Relaxed structures: V on CdSe(10-10)

The contact is strained to fit the semiconductor's face, in one or more orientations, and the learned potential PET-MAD chose the terminations. DFT then relaxed each cell, with the semiconductor's middle held.

A periodic cell with two interfaces (Cd35Se42V90), relaxed in r2SCAN:
167
Lattice="0 7.0889 0 -13.0384 0 0 1.9249 3.2373 36.5494" pbc="T T T"
Se -8.692 0.879 0.627
Se -4.346 0.879 0.627
Se 0 0.879 0.627
Cd -8.692 3.544 0.627
Cd -4.346 3.544 0.627
Cd 0 3.544 0.627
Se -8.692 4.424 3.137
Se -4.346 4.424 3.137
Se 0 4.424 3.137
Cd -8.692 7.088 3.137
Cd -4.346 7.088 3.137
Cd 0 7.088 3.137
Se -10.865 0.879 4.391
Se -6.519 0.879 4.391
Se -2.173 0.879 4.391
Cd -10.865 3.544 4.391
Cd -6.519 3.544 4.391
Cd -2.173 3.544 4.391
Se -6.583 4.479 6.848
Se -2.224 4.4 6.934
Cd -10.717 7.093 6.902
Cd -2.19 7.072 6.902
Cd -6.584 7.173 6.946
Se -10.877 4.392 6.952
Cd -8.659 3.216 7.781
Cd -0.055 3.314 7.868
Se -4.322 0.868 8.134
Se 0.04 0.728 8.167
Cd -4.459 3.621 8.271
Se -8.688 7.82 8.348
Cd -4.124 1.79 10.682
Cd -5.323 4.538 10.76
Cd -0.059 7.384 10.785
Se -1.465 3.001 11.239
Se -11.714 4.738 11.242
Se -10.553 1.588 11.323
Se -7.893 3.372 11.268
Se -2.752 6.067 11.336
Se -6.656 7.321 11.354
V 0.56 2.51 12.62
V -9.884 3.846 12.648
V -0.754 5.217 12.59
V -5.995 2.417 12.706
V -3.387 3.883 12.676
V -7.402 5.354 12.657
V -11.036 6.653 12.652
V -4.691 6.701 12.744
V -2.076 8.111 12.672
V -8.564 8.183 12.667
V -0.097 7.407 13.935
V -10.556 1.744 14.029
V -4.019 1.736 13.992
V -7.934 3.187 14.038
V -1.428 3.158 13.984
V -11.843 4.579 13.995
V -5.339 4.585 13.984
V -2.701 5.981 14.02
V -9.244 6.003 14.061
V -6.644 7.434 14.056
V 0.519 2.449 15.44
V -3.357 3.868 15.449
V -0.756 5.284 15.431
V -2.058 8.118 15.439
V -5.978 2.465 15.461
V -9.917 3.851 15.477
V -7.282 5.293 15.474
V -11.23 6.706 15.453
V -4.673 6.697 15.474
V -8.603 8.153 15.493
V -4.014 1.746 16.964
V -10.575 1.752 16.966
V -7.949 3.168 16.971
V -1.409 3.15 16.956
V -11.868 4.58 16.961
V -5.311 4.57 16.963
V -9.259 6 16.989
V -2.699 5.992 16.957
V -6.636 7.411 16.964
V -0.123 7.415 16.957
V -5.967 2.452 18.394
V 0.531 2.453 18.424
V -9.915 3.874 18.402
V -3.347 3.868 18.402
V -7.278 5.287 18.388
V -0.762 5.278 18.412
V -11.22 6.71 18.419
V -4.659 6.705 18.401
V -8.598 8.121 18.406
V -2.054 8.117 18.416
V -7.945 3.168 19.817
V -5.308 4.577 19.835
V -9.249 5.978 19.835
V -6.613 7.411 19.82
V -3.996 8.84 19.826
V -1.401 3.156 19.87
V -11.855 4.574 19.888
V -2.692 5.989 19.858
V -0.109 7.403 19.88
V -10.571 8.835 19.862
V -5.943 2.45 21.301
V -9.91 3.856 21.348
V -3.353 3.883 21.337
V -7.273 5.282 21.323
V -4.666 6.689 21.332
V -8.591 8.112 21.292
V 0.548 2.446 21.409
V -0.765 5.289 21.376
V -11.229 6.677 21.362
V -2.038 8.125 21.367
V -7.942 3.149 22.739
V -6.631 7.38 22.72
V -1.419 3.168 22.814
V -11.807 4.576 22.849
V -5.348 4.554 22.77
V -9.233 5.98 22.764
V -2.72 5.986 22.78
V -10.551 8.842 22.773
V -4.044 8.831 22.778
V -0.114 7.407 22.888
V -8.579 8.122 24.007
V -6.059 2.432 24.125
V -4.742 6.622 24.147
V -11.083 6.698 24.141
V -2.223 8.166 24.125
V 0.599 2.571 24.23
V -3.428 3.869 24.169
V -7.391 5.248 24.204
V -0.774 5.238 24.183
V -9.656 3.88 24.357
Se -6.664 7.508 25.4
Se -10.447 8.771 25.436
Se -1.546 2.995 25.529
Se -5.46 4.341 25.51
Se 1.284 4.749 25.534
Se -2.724 6.139 25.463
Cd -0.129 7.441 25.942
Cd -8.989 5.806 26.457
Cd -8.879 3.273 27.782
Se -4.607 7.577 28.251
Se -8.905 7.643 28.418
Se -0.229 7.579 28.55
Cd -0.226 3.087 28.823
Cd -4.702 2.963 28.857
Se -10.991 4.044 29.592
Se -6.888 4.096 29.63
Se -2.47 4.138 29.631
Cd -6.687 6.772 29.635
Cd -2.565 6.832 29.642
Cd -11.008 6.703 29.692
Cd -11.114 3.237 32.158
Cd -6.767 3.237 32.158
Cd -2.421 3.237 32.158
Se -11.114 7.661 32.158
Se -6.767 7.661 32.158
Se -2.421 7.661 32.158
Se -8.94 4.117 33.413
Se -4.594 4.117 33.413
Se -0.248 4.117 33.413
Cd -8.94 6.781 33.413
Cd -4.594 6.781 33.413
Cd -0.248 6.781 33.413
Cd -8.94 3.237 35.922
Cd -4.594 3.237 35.922
Cd -0.248 3.237 35.922
Se -8.94 7.661 35.922
Se -4.594 7.661 35.922
Se -0.248 7.661 35.922

A periodic cell with two interfaces (Cd36Se43V90), relaxed in r2SCAN:
169
Lattice="4.3461 7.0889 0 -8.6922 7.0889 0 -0.2673 -0.9505 37.1161" pbc="T T T"
Se 0 0.879 0.627
Cd -4.346 3.544 0.627
Cd 0 3.544 0.627
Se -4.346 7.968 0.627
Se 0 7.968 0.627
Cd -4.346 10.633 0.627
Cd 0 0 3.136
Se -4.346 4.424 3.136
Se 0 4.424 3.136
Cd -4.346 7.089 3.136
Cd 0 7.089 3.136
Se -4.346 11.513 3.136
Cd -2.173 3.544 4.391
Cd 2.173 3.544 4.391
Se -6.519 7.968 4.391
Se -2.173 7.968 4.391
Se 2.173 7.968 4.391
Cd -2.173 10.633 4.391
Cd -6.513 6.95 6.836
Se -2.287 4.395 6.911
Se 2.205 4.476 6.945
Cd -2.162 7.033 6.875
Cd 2.303 7.167 6.896
Se -2.27 11.373 7.002
Cd -4.475 10.231 7.927
Se 0.124 1.073 7.981
Cd -0.05 3.739 8.118
Se 0.065 7.823 8.11
Cd -4.396 3.381 8.189
Se -4.373 7.643 8.226
Cd -0.349 1.411 10.555
Cd 1.138 7.892 10.553
Cd -4.923 6.579 10.704
Se -4.334 3.62 11.011
Se -1.031 4.207 11.028
Se 1.938 5.238 11.19
Se -1.988 7.358 11.244
Se -5.769 9.319 11.214
Se -3.523 12.854 11.173
V -2.255 2.523 12.439
V 0.915 3.317 12.424
V -2.971 5.346 12.387
V -6.083 4.667 12.516
V -0.092 6.09 12.479
V -4.804 11.198 12.502
V 3.065 6.965 12.57
V -6.922 7.6 12.582
V -3.799 8.453 12.576
V -0.851 9.014 12.65
V -1.083 4.337 13.83
V -4.986 6.493 13.824
V -0.179 1.56 13.876
V -4.115 3.679 13.896
V 1.933 5.097 13.881
V -1.984 7.194 13.92
V 1.06 7.914 13.9
V -5.829 9.351 13.912
V -3.692 12.89 13.901
V -2.809 10.073 13.951
V -2.166 2.594 15.32
V 0.881 3.291 15.312
V -6.077 4.732 15.334
V -3.049 5.42 15.281
V -0.016 6.126 15.329
V 3.05 6.857 15.342
V -6.932 7.544 15.329
V -3.914 8.244 15.335
V -4.805 11.122 15.337
V -0.846 8.964 15.371
V -0.218 1.527 16.837
V -4.11 3.648 16.834
V -1.078 4.353 16.815
V 1.949 5.07 16.841
V -4.992 6.472 16.818
V -1.946 7.186 16.834
V -5.866 9.323 16.828
V -3.69 12.857 16.844
V 1.106 7.897 16.862
V -2.819 10.029 16.866
V -2.154 2.581 18.283
V 0.872 3.297 18.277
V -6.077 4.7 18.267
V -3.028 5.417 18.26
V 0.013 6.128 18.285
V 3.046 6.835 18.295
V -6.96 7.542 18.267
V -3.903 8.25 18.269
V -0.852 8.951 18.306
V -4.777 11.092 18.282
V -0.229 1.52 19.736
V -4.107 3.635 19.714
V -1.063 4.349 19.723
V -4.995 6.481 19.659
V -1.926 7.192 19.721
V -5.863 9.316 19.699
V -2.808 10.025 19.723
V -3.702 12.861 19.724
V 1.957 5.076 19.754
V 1.106 7.883 19.777
V -2.168 2.567 21.237
V 0.894 3.296 21.194
V -6.082 4.682 21.185
V -3.015 5.405 21.171
V -6.977 7.547 21.183
V -3.881 8.272 21.175
V -4.764 11.092 21.218
V 0.019 6.138 21.262
V 3.039 6.836 21.28
V -0.847 8.958 21.258
V -4.981 6.478 22.547
V -4.128 3.639 22.629
V -1.917 7.191 22.645
V -5.841 9.31 22.606
V -3.69 12.851 22.64
V -0.227 1.525 22.676
V -1.07 4.358 22.666
V 1.986 5.08 22.694
V 1.095 7.892 22.748
V -2.803 10.025 22.694
V -6.033 4.809 23.947
V -3.037 5.427 23.886
V -6.972 7.543 23.944
V -3.874 8.158 23.92
V 0.937 3.288 23.951
V -4.784 11.093 24.039
V -2.176 2.666 24.114
V -0.799 8.947 24.118
V -0.041 6.045 24.23
V 3.057 6.844 24.253
Se -4.215 3.867 25.338
Se -7.876 5.724 25.339
Se -5.584 9.099 25.297
Se -0.212 1.681 25.39
Se 1.911 4.972 25.402
Se -2.107 7.166 25.37
Se 1.068 7.927 25.427
Cd -2.752 10.031 25.927
Cd -1.192 4.383 26.234
Cd -6.971 8.174 27.465
Se -2.352 3.455 28.722
Se -2.512 10.338 28.672
Cd -6.844 5.868 28.756
Se 1.87 3.41 28.954
Cd -2.435 5.901 29.525
Cd 1.872 5.916 29.51
Cd -0.253 9.884 30.098
Cd -0.32 2.58 30.228
Se -4.684 6.939 30.223
Se -0.282 7.157 30.232
Cd -4.62 9.638 30.214
Se -0.26 -0.103 30.251
Se -4.613 3.473 32.725
Se -0.267 3.473 32.725
Cd -4.613 6.138 32.725
Cd -0.267 6.138 32.725
Se -4.613 10.562 32.725
Cd -4.613 13.227 32.725
Cd -2.44 2.594 33.98
Se -6.787 7.018 33.98
Se -2.44 7.018 33.98
Se 1.906 7.018 33.98
Cd -6.787 9.682 33.98
Cd -2.44 9.682 33.98
Se -2.44 3.473 36.489
Se 1.906 3.473 36.489
Cd -6.787 6.138 36.489
Cd -2.44 6.138 36.489
Cd 1.906 6.138 36.489
Se -2.44 10.562 36.489

A periodic cell with two interfaces (Cd36Se43V104), relaxed in r2SCAN:
183
Lattice="0 7.0889 0 -13.0384 0 0 1.2359 -3.3192 38.8926" pbc="T T T"
Se -8.692 0.879 0.627
Se -4.346 0.879 0.627
Se 0 0.879 0.627
Cd -8.692 3.544 0.627
Cd -4.346 3.544 0.627
Cd 0 3.544 0.627
Cd -8.692 0 3.136
Cd -4.346 0 3.136
Cd 0 0 3.136
Se -8.692 4.424 3.136
Se -4.346 4.424 3.136
Se 0 4.424 3.136
Se -10.865 0.879 4.391
Se -6.519 0.879 4.391
Se -2.173 0.879 4.391
Cd -10.865 3.544 4.391
Cd -6.519 3.544 4.391
Cd -2.173 3.544 4.391
Cd -6.636 -0.126 6.811
Cd -2.083 -0.124 6.816
Se -6.556 4.335 6.933
Se -2.169 4.332 6.949
Cd -10.868 0.029 6.969
Se -10.869 4.436 6.971
Se -4.365 0.93 7.701
Se -8.65 0.833 8.226
Se -0.053 0.84 8.242
Cd -8.709 3.479 8.165
Cd 0.005 3.494 8.16
Cd -4.403 3.456 8.591
Cd -4.3 6.091 9.386
Cd -8.076 0.918 10.832
Cd -0.374 0.798 10.863
Se -9.065 3.574 11.175
Se -12.512 3.656 11.218
Se -3.819 1.726 11.253
Se -6.288 5.803 11.326
Se -10.708 -0.367 11.358
V -4.41 4.106 11.436
Se -2.375 5.637 11.429
V -10.435 2.478 13.039
V -4.329 -0.083 13.05
V -11.21 4.835 13.058
V -8.542 4.946 13.142
V 0.006 2.338 13.216
V -7.779 2.512 13.151
V -0.692 4.761 13.187
V -12.178 0.049 13.333
V -1.684 0.047 13.274
V -6.881 0.124 13.265
V -9.415 0.206 13.332
V -5.199 2.324 13.278
V -2.522 2.373 13.278
V -5.935 4.598 13.426
V -3.317 4.654 13.49
V -9.535 3.656 15.216
V -10.334 -1.104 15.317
V -7.756 -1.103 15.349
V -6.02 1.225 15.34
V -3.402 1.163 15.318
V -11.24 1.256 15.299
V -8.632 1.306 15.327
V -12.072 3.609 15.303
V -5.143 -1.156 15.376
V -2.536 -1.149 15.417
V 0.095 -1.138 15.361
V -0.803 1.212 15.376
V -6.937 3.581 15.392
V -1.605 3.567 15.418
V -4.282 3.498 15.503
V -12.077 0.054 17.449
V -9.489 0.087 17.448
V -6.893 0.06 17.433
V -10.387 2.436 17.417
V -7.797 2.428 17.434
V -8.659 4.803 17.439
V -4.289 0.031 17.452
V -1.666 0.035 17.474
V -5.147 2.394 17.488
V -2.508 2.389 17.491
V 0.09 2.407 17.465
V -11.191 4.799 17.472
V -6.053 4.782 17.491
V -3.394 4.758 17.523
V -0.738 4.774 17.523
V -2.511 -1.157 19.583
V -10.35 -1.107 19.629
V -7.768 -1.107 19.588
V -5.156 -1.132 19.572
V 0.104 -1.144 19.623
V -11.261 1.243 19.581
V -3.384 1.224 19.581
V -0.797 1.225 19.594
V -8.644 1.27 19.55
V -6.011 1.252 19.554
V -9.535 3.625 19.615
V -6.916 3.618 19.569
V -4.257 3.594 19.626
V -12.099 3.588 19.659
V -1.622 3.588 19.663
V -4.226 0.093 21.641
V -12.108 0.044 21.742
V -9.515 0.035 21.688
V -6.891 0.074 21.669
V -1.634 0.057 21.697
V -7.792 2.426 21.656
V -5.119 2.455 21.735
V -6.005 4.807 21.666
V -3.365 4.777 21.732
V -10.407 2.421 21.763
V -2.495 2.42 21.785
V 0.076 2.414 21.804
V -8.664 4.78 21.793
V -0.772 4.788 21.822
V -11.237 4.786 21.862
V -5.086 -1.039 23.648
V -8.67 1.173 23.692
V -6.03 1.282 23.749
V -6.901 3.607 23.746
V -7.723 -1.137 23.829
V -2.503 -1.097 23.806
V -3.405 1.284 23.843
V 0.072 -1.09 23.907
V -11.238 1.245 23.875
V -0.772 1.283 23.86
V -9.51 3.625 23.936
V -4.263 3.616 23.86
V -10.348 -1.13 23.951
V -1.654 3.628 23.957
V -12.091 3.664 24.017
Se -5.897 -2.168 25.669
Se -7.905 2.323 25.734
V -4.304 0.109 25.818
V -9.436 0.037 25.927
V -6.773 0.143 25.893
V -1.658 0.215 25.852
V -12.016 0.15 25.96
V -5.228 2.387 25.961
V -10.459 2.45 26.017
V -3.387 4.712 25.99
V -0.91 -2.12 26.106
V -2.546 2.484 26.125
V 0.066 2.472 26.106
V -8.503 4.807 26.141
V -11.305 -2.203 26.285
Se -2.871 -0.72 27.771
Se -7.997 -0.614 27.917
Se -4.049 3.261 28.035
Se -9.798 3.798 28.021
Se -0.088 3.896 28.096
Cd -5.449 0.703 28.306
Cd -0.434 0.668 28.312
Cd -10.539 0.653 28.365
Cd -9.584 3.735 30.733
Cd -5.108 3.667 30.655
Cd -0.846 3.727 30.725
Se -0.963 1.078 30.842
Se -5.375 1.03 30.883
Se -9.736 1.084 30.861
Se -7.346 -2.526 31.886
Se -11.743 -2.453 31.99
Se -3.02 -2.464 31.955
Cd -7.577 0.112 32.025
Cd -3.15 0.181 32.007
Cd -11.865 0.18 32.069
Se -11.802 1.105 34.501
Se -7.456 1.105 34.501
Se -3.11 1.105 34.501
Cd -11.802 3.769 34.501
Cd -7.456 3.769 34.501
Cd -3.11 3.769 34.501
Se -9.629 -2.44 35.756
Se -5.283 -2.44 35.756
Se -0.937 -2.44 35.756
Cd -9.629 0.225 35.756
Cd -5.283 0.225 35.756
Cd -0.937 0.225 35.756
Se -9.629 1.105 38.265
Se -5.283 1.105 38.265
Se -0.937 1.105 38.265
Cd -9.629 3.769 38.265
Cd -5.283 3.769 38.265
Cd -0.937 3.769 38.265

A periodic cell with two interfaces (Cd23Se30V60), relaxed in r2SCAN:
113
Lattice="4.3461 7.0889 0 -4.3461 7.0889 0 -0.9239 -3.0627 37.0939" pbc="T T T"
Se 0 0.879 0.627
Cd 0 3.544 0.627
Se 0 7.968 0.627
Cd 0 10.633 0.627
Cd 0 0 3.136
Se 0 4.424 3.136
Cd 0 7.088 3.136
Se 0 11.513 3.136
Cd -2.173 3.544 4.391
Cd 2.173 3.544 4.391
Se -2.173 7.968 4.391
Se 2.173 7.968 4.391
Cd 2.163 7.052 6.835
Se -2.064 4.44 6.923
Se 2.102 4.366 6.902
Cd -2.244 7.126 6.955
Cd 0.038 10.402 7.529
Se 0.027 7.927 8.194
Se -0.114 0.686 8.318
Cd -0.018 3.307 8.303
Cd 1.972 7.292 10.252
Se 0.601 4.809 10.417
Se -2.406 3.565 11.646
Se 0.626 1.699 11.749
Se -0.88 7.534 11.836
Se -0.854 12.18 11.804
V 1.493 3.808 12.625
V -0.599 5.037 12.624
V -2.905 6.071 12.693
V -0.843 0.223 12.841
V 1.469 8.457 12.818
V -0.488 9.851 12.824
V -2.472 8.314 13.922
V -0.311 2.445 13.994
V 1.843 5.914 14.028
V -2.453 3.619 14.115
V -0.266 7.104 14.132
V -0.262 11.868 14.189
V 0.106 -0.171 15.285
V 2.274 3.285 15.25
V 0.14 4.512 15.253
V -2.051 5.726 15.281
V 2.264 8.046 15.309
V 0.122 9.253 15.325
V 0.486 1.928 16.538
V -1.664 3.109 16.583
V -3.85 4.282 16.64
V 2.649 5.447 16.608
V 0.493 6.634 16.619
V -1.702 7.813 16.565
V 0.842 4.021 17.832
V -1.336 0.508 17.854
V -1.32 5.213 17.86
V -3.51 6.408 17.864
V 0.852 8.768 17.873
V -1.336 9.933 17.86
V 1.231 1.428 19.108
V -0.96 2.611 19.125
V 1.2 6.161 19.119
V -3.149 3.78 19.164
V 3.385 4.978 19.151
V -0.969 7.316 19.156
V -0.6 0.046 20.373
V 1.589 3.546 20.375
V -0.612 4.697 20.383
V -2.79 5.907 20.426
V 1.563 8.274 20.429
V -0.602 9.444 20.448
V 1.889 5.695 21.592
V -0.217 2.142 21.698
V -2.465 3.285 21.706
V -0.237 6.835 21.702
V -2.36 8.043 21.677
V -0.241 11.6 21.704
V 0.278 -0.359 22.943
V -2.015 0.684 22.946
V 2.397 3.091 22.946
V 0.118 4.192 22.894
V -2.026 5.349 22.886
V 0.204 8.908 23.127
Se 2.783 5.437 23.937
V -1.687 2.807 24.107
V 0.667 1.798 24.185
V 0.42 6.216 24.167
V -1.664 7.366 24.182
V -3.784 4.11 24.31
Se -1.318 9.547 25.262
V -1.57 4.92 25.494
Cd 1.287 8.253 26
Se -0.624 2.544 26.261
Se 0.48 5.669 26.627
Se -3.667 4.812 26.747
Cd -3.052 7.402 26.653
Cd 1.253 4.049 28.772
Se 1.266 8.426 28.839
Se 1.339 1.386 29.059
Cd -3.107 3.91 29.24
Cd -0.924 0.524 30.17
Se -0.877 4.886 30.205
Se 3.346 4.941 30.204
Cd -0.812 7.541 30.21
Se -0.924 1.361 32.703
Cd -0.924 4.026 32.703
Se -0.924 8.45 32.703
Cd -0.924 11.115 32.703
Se -3.097 4.906 33.957
Se 1.249 4.906 33.957
Cd -3.097 7.57 33.957
Cd 1.249 7.57 33.957
Se -3.097 1.361 36.467
Se 1.249 1.361 36.467
Cd -3.097 4.026 36.467
Cd 1.249 4.026 36.467
